Relaxed structures: F-43m ZnSe(111)A on P63mc CdBr2(0001) [4H polytype]

4 cells of ZnSe(111)A on 4 of CdBr2(0001), with [1-10] along [11-20]; the film is strained by +0.0% and +0.0% in the plane and +0.1% along its normal. The learned potential PET-MAD placed the film on the substrate, for up to three pairs of terminations. DFT then relaxed up to 6 Å on each side of the interface, with the rest of the substrate held and the rest of the film rigid, and the same atoms of each slab alone.

The interface (32 Br, 16 Cd, 28 Se and 28 Zn atoms), relaxed in r2SCAN+rVV10:
104
Lattice="7.9799 0 0 -3.99 6.9108 0 0 0 60.48" pbc="T T F"
Br 0 2.3 7.44
Br 3.99 2.3 7.44
Br -1.995 5.755 7.44
Br 1.995 5.755 7.44
Cd 1.996 1.148 9.001
Cd 5.986 1.148 9.001
Cd 0.001 4.603 9.001
Cd 3.991 4.603 9.001
Br 1.995 3.451 10.562
Br 5.985 3.451 10.562
Br 0 6.907 10.562
Br 3.99 6.907 10.562
Br 1.995 1.152 13.704
Br 5.985 1.152 13.704
Br 0 4.607 13.704
Br 3.99 4.607 13.704
Cd 0 2.304 15.275
Cd 3.99 2.304 15.275
Cd -1.995 5.759 15.275
Cd 1.995 5.759 15.275
Br 0 0 16.845
Br 3.99 0 16.845
Br -1.995 3.455 16.845
Br 1.995 3.455 16.845
Br 0 2.304 20.01
Br 3.99 2.304 20.01
Br -1.995 5.759 20.01
Br 1.995 5.759 20.01
Cd 1.995 1.152 21.581
Cd 5.985 1.152 21.581
Cd 0 4.607 21.581
Cd 3.99 4.607 21.581
Br 0 0 23.151
Br 3.99 0 23.151
Br -1.995 3.455 23.151
Br 1.995 3.455 23.151
Br 1.996 1.154 26.241
Br 5.992 1.154 26.245
Br 0.005 4.605 26.244
Br 3.994 4.608 26.285
Cd 0.008 2.303 27.789
Cd 3.995 2.282 27.821
Cd -1.97 5.77 27.82
Cd 1.984 5.768 27.822
Br 0.009 0.006 29.37
Br -1.978 3.449 29.368
Br 1.997 3.45 29.371
Br 0.009 6.909 29.372
Zn 2.157 3.533 32.5
Zn 5.878 3.521 32.5
Zn 4.007 6.738 32.499
Se 4.016 2.098 32.616
Se -1.801 5.845 32.616
Se 1.829 5.859 32.616
Se 0.027 2.292 32.659
Zn 0.029 2.291 35.142
Zn 4.018 2.28 35.061
Zn -1.957 5.753 35.061
Zn 2.008 5.756 35.06
Se 2.026 1.138 35.925
Se 6.007 1.14 35.925
Se 0.025 4.601 35.925
Se 4.013 4.598 35.9
Zn 2.027 1.138 38.36
Zn 6.017 1.138 38.36
Zn 0.032 4.594 38.36
Zn 4.022 4.594 38.36
Se -1.963 3.442 39.176
Se 2.027 3.442 39.176
Se -3.958 6.897 39.176
Se 0.032 6.897 39.176
Zn -1.963 3.442 41.622
Zn 2.027 3.442 41.622
Zn -3.958 6.897 41.622
Zn 0.032 6.897 41.622
Se 0.032 2.29 42.438
Se 4.022 2.29 42.438
Se -1.963 5.746 42.438
Se 2.027 5.746 42.438
Zn 0.032 2.29 44.885
Zn 4.022 2.29 44.885
Zn -1.963 5.746 44.885
Zn 2.027 5.746 44.885
Se 2.027 1.138 45.7
Se 6.017 1.138 45.7
Se 0.032 4.594 45.7
Se 4.022 4.594 45.7
Zn 2.027 1.138 48.147
Zn 6.017 1.138 48.147
Zn 0.032 4.594 48.147
Zn 4.022 4.594 48.147
Se -1.96 3.441 48.917
Se 2.025 3.442 48.915
Se -3.957 6.9 48.915
Se 0.031 6.896 49.056
Zn 0.03 0.149 51.341
Zn -1.824 3.364 51.343
Zn 1.894 3.361 51.341
Zn 0.019 6.879 51.535
Se 4.026 2.343 52.265
Se -2.033 5.71 52.285
Se 2.081 5.718 52.264
Se 0.034 2.294 52.389
Zn 4.008 4.577 53.066

The strained slab of F-43m ZnSe(111)A alone (28 Se and 28 Zn atoms), relaxed in r2SCAN+rVV10:
56
Lattice="7.9799 0 0 -3.99 6.9108 0 0 0 33.6" pbc="T T F"
Zn 2.162 3.531 6.541
Zn 5.867 3.528 6.542
Zn 4.012 6.739 6.54
Se 4.013 2.092 6.606
Se -1.798 5.851 6.61
Se 1.841 5.853 6.608
Se 0.025 2.296 6.652
Zn 0.031 2.294 9.139
Zn 4.021 2.281 9.055
Zn -1.954 5.755 9.057
Zn 2.016 5.754 9.055
Se 2.03 1.139 9.919
Se 6.011 1.138 9.918
Se 0.03 4.602 9.919
Se 4.02 4.595 9.898
Zn 2.029 1.138 12.355
Zn 6.019 1.138 12.355
Zn 0.034 4.593 12.355
Zn 4.024 4.593 12.355
Se -1.961 3.442 13.17
Se 2.029 3.442 13.17
Se -3.956 6.897 13.17
Se 0.034 6.897 13.17
Zn -1.961 3.442 15.617
Zn 2.029 3.442 15.617
Zn -3.956 6.897 15.617
Zn 0.034 6.897 15.617
Se 0.034 2.29 16.432
Se 4.024 2.29 16.432
Se -1.961 5.745 16.432
Se 2.029 5.745 16.432
Zn 0.034 2.29 18.879
Zn 4.024 2.29 18.879
Zn -1.961 5.745 18.879
Zn 2.029 5.745 18.879
Se 2.029 1.138 19.695
Se 6.019 1.138 19.695
Se 0.034 4.593 19.695
Se 4.024 4.593 19.695
Zn 2.029 1.138 22.141
Zn 6.019 1.138 22.141
Zn 0.034 4.593 22.141
Zn 4.024 4.593 22.141
Se -1.957 3.441 22.911
Se 2.028 3.441 22.909
Se -3.954 6.9 22.909
Se 0.034 6.896 23.051
Zn 0.033 0.148 25.336
Zn -1.822 3.364 25.338
Zn 1.897 3.361 25.336
Zn 0.021 6.879 25.529
Se 4.029 2.343 26.26
Se -2.03 5.71 26.28
Se 2.083 5.718 26.259
Se 0.037 2.293 26.384
Zn 4.011 4.577 27.06

The interface (32 Br, 16 Cd, 28 Se and 28 Zn atoms), relaxed in r2SCAN+rVV10:
104
Lattice="7.9799 0 0 -3.99 6.9108 0 0 0 60.48" pbc="T T F"
Br 0 2.3 6.804
Br 3.99 2.3 6.804
Br -1.995 5.755 6.804
Br 1.995 5.755 6.804
Cd 1.996 1.148 8.365
Cd 5.986 1.148 8.365
Cd 0.001 4.603 8.365
Cd 3.991 4.603 8.365
Br 1.995 3.451 9.926
Br 5.985 3.451 9.926
Br 0 6.907 9.926
Br 3.99 6.907 9.926
Br 1.995 1.152 13.068
Br 5.985 1.152 13.068
Br 0 4.607 13.068
Br 3.99 4.607 13.068
Cd 0 2.304 14.639
Cd 3.99 2.304 14.639
Cd -1.995 5.759 14.639
Cd 1.995 5.759 14.639
Br 0 0 16.21
Br 3.99 0 16.21
Br -1.995 3.455 16.21
Br 1.995 3.455 16.21
Br 0 2.304 19.375
Br 3.99 2.304 19.375
Br -1.995 5.759 19.375
Br 1.995 5.759 19.375
Cd 1.995 1.152 20.945
Cd 5.985 1.152 20.945
Cd 0 4.607 20.945
Cd 3.99 4.607 20.945
Br 0 0 22.516
Br 3.99 0 22.516
Br -1.995 3.455 22.516
Br 1.995 3.455 22.516
Br 1.981 1.144 25.625
Br 5.892 1.149 25.628
Br -0.058 4.667 25.629
Br 3.935 4.624 25.671
Cd -0.06 2.32 27.096
Cd 3.934 2.317 27.233
Cd -2.048 5.778 27.234
Cd 1.938 5.776 27.232
Br 7.925 0.076 28.729
Br 1.88 3.436 28.72
Br 5.969 3.449 28.743
Br 3.938 0.013 28.831
Se 3.795 4.657 31.456
Zn 2.021 3.634 32.947
Zn 5.56 3.635 32.948
Zn 3.792 6.702 32.95
Se -0.205 2.355 33.476
Zn 3.795 0.045 33.868
Se 3.787 2.353 34.1
Se -2.197 5.809 34.103
Se 1.802 5.804 34.109
Zn -0.201 2.351 36.157
Zn 3.788 2.345 36.513
Zn -2.191 5.81 36.515
Zn 1.787 5.81 36.519
Se 1.792 1.2 37.246
Se 5.782 1.2 37.246
Se -0.203 4.656 37.246
Se 3.786 4.656 37.246
Zn 1.792 1.2 39.693
Zn 5.782 1.2 39.693
Zn -0.203 4.656 39.693
Zn 3.786 4.656 39.693
Se 3.786 0.049 40.508
Se 7.776 0.049 40.508
Se 1.792 3.504 40.508
Se 5.781 3.504 40.508
Zn 3.786 0.049 42.955
Zn 7.776 0.049 42.955
Zn 1.792 3.504 42.955
Zn 5.781 3.504 42.955
Se -0.203 2.352 43.771
Se 3.786 2.352 43.771
Se -2.198 5.808 43.771
Se 1.792 5.808 43.771
Zn -0.203 2.352 46.217
Zn 3.786 2.352 46.217
Zn -2.198 5.808 46.217
Zn 1.792 5.808 46.217
Se 1.792 1.2 47.033
Se 5.782 1.2 47.033
Se -0.203 4.656 47.033
Se 3.786 4.656 47.033
Zn 1.792 1.203 49.47
Zn 5.782 1.222 49.479
Zn -0.218 4.65 49.479
Zn 3.807 4.647 49.478
Se 3.802 0.043 50.301
Se 7.763 0.041 50.302
Se 1.794 3.522 50.301
Se 5.786 3.506 50.275
Zn 0.224 0.295 52.677
Zn 3.375 0.293 52.679
Zn 1.799 3.02 52.677
Zn 5.789 3.512 52.727
Se -0.234 2.377 53.703
Se 3.834 2.376 53.702
Se -2.191 5.771 53.707

The strained slab of F-43m ZnSe(111)A alone (28 Se and 28 Zn atoms), relaxed in r2SCAN+rVV10:
56
Lattice="7.9799 0 0 -3.99 6.9108 0 0 0 35.84" pbc="T T F"
Se 3.777 4.665 6.782
Zn 2.014 3.645 8.307
Zn 5.537 3.644 8.309
Zn 3.779 6.7 8.311
Se -0.215 2.356 8.863
Zn 3.776 0.054 9.225
Se 3.774 2.359 9.461
Se -2.208 5.812 9.463
Se 1.782 5.812 9.459
Zn -0.21 2.353 11.516
Zn 3.78 2.347 11.875
Zn -2.2 5.811 11.876
Zn 1.779 5.812 11.873
Se 1.784 1.201 12.597
Se 5.774 1.201 12.597
Se -0.211 4.656 12.597
Se 3.779 4.656 12.597
Zn 1.784 1.201 15.044
Zn 5.774 1.201 15.044
Zn -0.211 4.656 15.044
Zn 3.779 4.656 15.044
Se 3.779 0.049 15.86
Se 7.769 0.049 15.86
Se 1.784 3.504 15.86
Se 5.774 3.504 15.86
Zn 3.779 0.049 18.306
Zn 7.769 0.049 18.306
Zn 1.784 3.504 18.306
Zn 5.774 3.504 18.306
Se -0.21 2.352 19.122
Se 3.779 2.352 19.122
Se -2.205 5.808 19.122
Se 1.784 5.808 19.122
Zn -0.21 2.352 21.569
Zn 3.779 2.352 21.569
Zn -2.205 5.808 21.569
Zn 1.784 5.808 21.569
Se 1.784 1.201 22.384
Se 5.774 1.201 22.384
Se -0.211 4.656 22.384
Se 3.779 4.656 22.384
Zn 1.785 1.203 24.822
Zn 5.775 1.222 24.831
Zn -0.225 4.65 24.83
Zn 3.8 4.648 24.83
Se 5.779 3.506 25.626
Se 3.795 0.043 25.652
Se 7.756 0.042 25.653
Se 1.787 3.522 25.652
Zn 0.217 0.295 28.028
Zn 3.368 0.293 28.03
Zn 1.792 3.021 28.028
Zn 5.782 3.512 28.078
Se -0.241 2.377 29.054
Se 3.827 2.376 29.053
Se -2.198 5.771 29.058
